Relaxed structures: Fm-3m KBr(100) on I4/mmm Li2CN2(101)

4 cells of KBr(100) on 5 of Li2CN2(101), with [01-1] along [10-1]; the film is strained by +2.1% and −1.8% in the plane and +0.2% along its normal. The learned potential PET-MAD placed the film on the substrate, for up to three pairs of terminations. DFT then relaxed up to 6 Å on each side of the interface, with the rest of the substrate held and the rest of the film rigid, and the same atoms of each slab alone.

The interface (24 Br, 30 C, 24 K, 60 Li and 60 N atoms), relaxed in r2SCAN+rVV10:
198
Lattice="0 9.4536 0 -9.088 4.7268 0 0 0 50.4" pbc="T T F"
Li -5.453 4.276 6.635
Li -1.818 4.276 6.635
Li -7.27 9.003 6.635
Li -3.635 9.003 6.635
Li 0 9.003 6.635
N -3.633 3.525 6.926
N -9.085 8.252 6.926
N -5.45 8.252 6.926
N -1.815 8.252 6.926
N -7.268 12.978 6.926
C -3.634 2.38 7.353
C -9.087 7.107 7.353
C -5.452 7.107 7.353
C -1.817 7.107 7.353
C -7.269 11.834 7.353
N 0 1.229 7.787
N -5.453 5.955 7.787
N -1.818 5.955 7.787
N -7.27 10.682 7.787
N -3.635 10.682 7.787
Li -7.269 5.126 8.188
Li -3.634 5.126 8.188
Li -9.087 9.853 8.188
Li -5.452 9.853 8.188
Li -1.817 9.853 8.188
Li -0.003 1.141 9.849
Li -5.455 5.868 9.849
Li -1.82 5.868 9.849
Li -7.273 10.595 9.849
Li -3.638 10.594 9.849
N -7.272 4.997 10.24
N -3.637 4.997 10.24
N -0.002 4.997 10.24
N -5.454 9.723 10.24
N -1.819 9.723 10.24
C -7.271 3.862 10.701
C -3.636 3.862 10.701
C -0.001 3.862 10.701
C -5.454 8.589 10.701
C -1.819 8.589 10.701
N -3.635 2.727 11.162
N 0 2.727 11.162
N -5.453 7.453 11.162
N -1.818 7.453 11.162
N -7.27 12.18 11.162
Li -1.818 1.848 11.527
Li -7.27 6.575 11.527
Li -3.635 6.575 11.527
Li 0 6.575 11.527
Li -5.453 11.302 11.527
Li -3.635 2.547 13.205
Li 0 2.547 13.205
Li -5.453 7.274 13.205
Li -1.818 7.274 13.205
Li -7.27 12.001 13.205
N -1.818 1.669 13.571
N -7.27 6.396 13.571
N -3.635 6.396 13.571
N 0 6.396 13.571
N -5.453 11.123 13.571
C -7.27 5.26 14.044
C -3.635 5.26 14.044
C 0 5.26 14.044
C -5.453 9.987 14.044
C -1.818 9.987 14.044
N -7.27 4.124 14.517
N -3.635 4.124 14.517
N 0 4.124 14.517
N -5.453 8.851 14.517
N -1.818 8.851 14.517
Li -5.453 3.246 14.883
Li -1.818 3.246 14.883
Li -7.27 7.973 14.883
Li -3.635 7.973 14.883
Li 0 7.973 14.883
Li -7.27 3.945 16.561
Li -3.635 3.945 16.561
Li 0 3.945 16.561
Li -5.453 8.672 16.561
Li -1.818 8.672 16.561
N -5.453 3.067 16.927
N -1.818 3.067 16.927
N -7.27 7.794 16.927
N -3.635 7.794 16.927
N 0 7.794 16.927
C -1.818 1.931 17.4
C -7.27 6.658 17.4
C -3.635 6.658 17.4
C 0 6.658 17.4
C -5.453 11.385 17.4
N -7.27 5.522 17.873
N -3.635 5.522 17.873
N 0 5.522 17.873
N -5.453 10.249 17.873
N -1.818 10.249 17.873
Li -5.453 4.644 18.239
Li -1.818 4.644 18.239
Li -7.27 9.371 18.239
Li -3.635 9.371 18.239
Li 0 9.371 18.239
Li -7.27 5.343 19.917
Li -3.635 5.343 19.917
Li 0 5.343 19.917
Li -5.453 10.07 19.917
Li -1.818 10.07 19.917
N -5.454 4.479 20.297
N -1.816 4.478 20.297
N -7.272 9.19 20.28
N -3.635 9.191 20.273
N -9.087 13.917 20.28
C -5.454 3.335 20.743
C -1.815 3.335 20.744
C -7.281 8.058 20.755
C -3.634 8.062 20.755
C -9.077 12.785 20.755
N -1.815 2.191 21.19
N -7.289 6.927 21.233
N -3.634 6.934 21.24
N -5.454 11.644 21.187
N -9.068 11.654 21.232
Li -9.085 6.036 21.587
Li -5.458 6.079 21.609
Li -1.81 6.077 21.609
Li -7.272 10.762 21.585
Li -3.634 10.771 21.554
Li -1.817 1.992 23.198
Li -5.453 11.443 23.194
Li -7.32 6.806 23.297
Li -3.633 6.848 23.319
Li -9.037 11.53 23.295
N -0.032 1.148 23.649
N -7.238 10.598 23.646
N -3.635 10.565 23.596
N -5.476 6.009 23.671
N -1.791 6.004 23.671
C -5.426 4.828 24.017
C -1.845 4.825 24.024
C -9.016 4.75 24.142
C -7.339 9.475 24.143
C -3.632 9.465 24.149
N -5.372 3.656 24.365
N -1.904 3.655 24.378
Li -3.64 2.796 24.611
N -7.438 8.361 24.649
N -8.915 13.088 24.643
N -3.629 8.372 24.707
Li -0.185 2.752 24.894
Li -7.084 12.205 24.884
Li -5.547 7.539 25.01
Li -1.714 7.538 25.008
K -3.612 4.414 27.218
Br -1.294 2.007 27.342
Br -5.934 11.461 27.334
K -8.207 4.399 27.374
K -8.111 9.124 27.38
K -3.616 9.133 27.431
Br -5.856 6.717 27.458
Br -1.375 6.718 27.457
K -1.335 2.013 30.634
Br -3.614 4.351 30.59
K -5.893 11.467 30.632
Br -8.168 4.364 30.652
K -5.876 6.719 30.675
K -1.352 6.72 30.674
Br -8.148 9.092 30.654
Br -3.615 9.106 30.674
Br -1.341 1.998 33.917
K -8.157 4.362 33.917
K -3.613 4.362 33.917
Br -5.885 6.725 33.917
Br -1.341 6.725 33.917
K -8.157 9.088 33.917
K -3.613 9.088 33.917
Br -5.885 11.452 33.917
K -1.341 1.998 37.197
Br -8.157 4.362 37.197
Br -3.613 4.362 37.197
K -5.885 6.725 37.197
K -1.341 6.725 37.197
Br -8.157 9.088 37.197
Br -3.613 9.088 37.197
K -5.885 11.452 37.197
Br -1.346 1.997 40.471
K -8.146 4.37 40.481
K -3.602 4.37 40.481
Br -5.89 6.724 40.471
Br -1.346 6.724 40.471
K -8.146 9.096 40.481
K -3.602 9.096 40.481
Br -5.89 11.45 40.471
K -1.339 1.998 43.738
K -5.883 6.725 43.738
K -1.339 6.725 43.738
K -5.883 11.452 43.738
Br -8.156 4.359 43.755
Br -3.612 4.359 43.755
Br -8.156 9.086 43.755
Br -3.612 9.086 43.755

The strained slab of Fm-3m KBr(100) alone (24 Br and 24 K atoms), relaxed in r2SCAN+rVV10:
48
Lattice="0 9.4536 0 -9.088 4.7268 0 0 0 30.24" pbc="T T F"
Br -1.347 1.988 6.926
Br -5.891 6.716 6.928
Br -1.344 6.719 6.922
Br -5.889 11.44 6.929
K -8.16 4.348 6.957
K -3.616 4.355 6.956
K -8.166 9.079 6.951
K -3.617 9.08 6.953
K -1.336 1.982 10.195
Br -8.164 4.343 10.205
Br -3.613 4.349 10.212
K -5.882 6.713 10.196
K -1.345 6.708 10.195
Br -8.158 9.073 10.21
Br -3.613 9.073 10.21
K -5.884 11.435 10.198
Br -1.339 1.991 13.481
K -8.155 4.354 13.481
K -3.611 4.354 13.481
Br -5.883 6.718 13.481
Br -1.339 6.718 13.481
K -8.155 9.081 13.481
K -3.611 9.081 13.481
Br -5.883 11.444 13.481
K -1.339 1.991 16.76
Br -8.155 4.354 16.76
Br -3.611 4.354 16.76
K -5.883 6.718 16.76
K -1.339 6.718 16.76
Br -8.155 9.081 16.76
Br -3.611 9.081 16.76
K -5.883 11.444 16.76
Br -1.344 1.989 20.034
K -8.143 4.362 20.045
K -3.599 4.362 20.045
Br -5.888 6.716 20.034
Br -1.344 6.716 20.034
K -8.143 9.089 20.045
K -3.599 9.089 20.045
Br -5.888 11.443 20.034
K -1.337 1.99 23.302
Br -8.154 4.352 23.318
Br -3.61 4.352 23.318
K -5.881 6.717 23.302
K -1.337 6.717 23.302
Br -8.154 9.079 23.318
Br -3.61 9.079 23.318
K -5.881 11.444 23.302
